Nb2Ni (I4/mcm)

The starting structure is a guess, made by putting other elements into another crystal's structure, and relaxing or resizing it with learned potentials.

Structure relaxed by r2SCAN in our DFT code. Also run on that structure: the hybrid HSE06 (our DFT code). Relaxed separately: PBEsol (our DFT code) and the machine-learned potential MACE-MPA-0.

Computing times, on virtual CPUs of a shared AMD EPYC server
Method | k-points | One run
r2SCAN (our DFT code) | 9×9×9 | 39 s on 1 CPU
r2SCAN (VASP) | 9×9×9 | not given
PBEsol (our DFT code) | 9×9×9 | 39 s on 1 CPU
r2SCAN+rVV10 (our DFT code) | 9×9×9 | 26 s on 1 CPU
HSE06 (our DFT code) | 9×9×9 | 67 s on 8 CPUs
HISS (our DFT code) | 9×9×9 | 64 s on 8 CPUs
MACE-MPA-0 | n/a | under 1 s on 1 CPU
One run is the wall time to compute the 6-atom cell from scratch, at fixed geometry with those k-points, plus any analysis of its bands, orbitals and charges, which differs between methods.

The properties listed below are for a state with no moment on Ni. HSE06 tends to make a metal's bands too wide and its moments too large, so a GGA is often nearer to measurement. The density of states is a broadened average over interpolated bands, and can be 20% or more from the value at the Fermi level itself.

The crystal is tetragonal (I4/mcm). Its primitive cell in extended XYZ format, in Å:
6
Lattice="-3.1024 3.1024 2.4274 3.1024 -3.1024 2.4274 3.1024 3.1024 -2.4274" pbc="T T T"
Ni 0 0 3.641
Ni 0 0 1.214
Nb 4.084 0.982 0
Nb -0.982 2.121 2.427
Nb 2.121 0.982 2.427
Nb 0.982 2.121 0

Property | r2SCAN | HSE06 | PBEsol | MACE-MPA-0
Formation energy (eV/atom) | −0.173 | n/a | −0.181 | −0.184
Volume per atom (Å³) | 15.58 | n/a | 15.24 | 16.00
Bulk modulus (GPa) | n/a | n/a | 208 | 195
Density of states at E_F (states/eV per atom) | 1.09 | 0.87 | 1.18 | n/a
Shear modulus (GPa) | n/a | n/a | 65 | 48
Debye temperature from elasticity (K) | n/a | n/a | 367 | 318
Highest phonon at Γ (cm⁻¹) | n/a | n/a | 318 | 252

It has no band gap in r2SCAN, and the states at the Fermi level are mainly Nb d. It has none in HSE06 or HISS either.

At 0 K, PBEsol finds no imaginary vibration at the zone centre.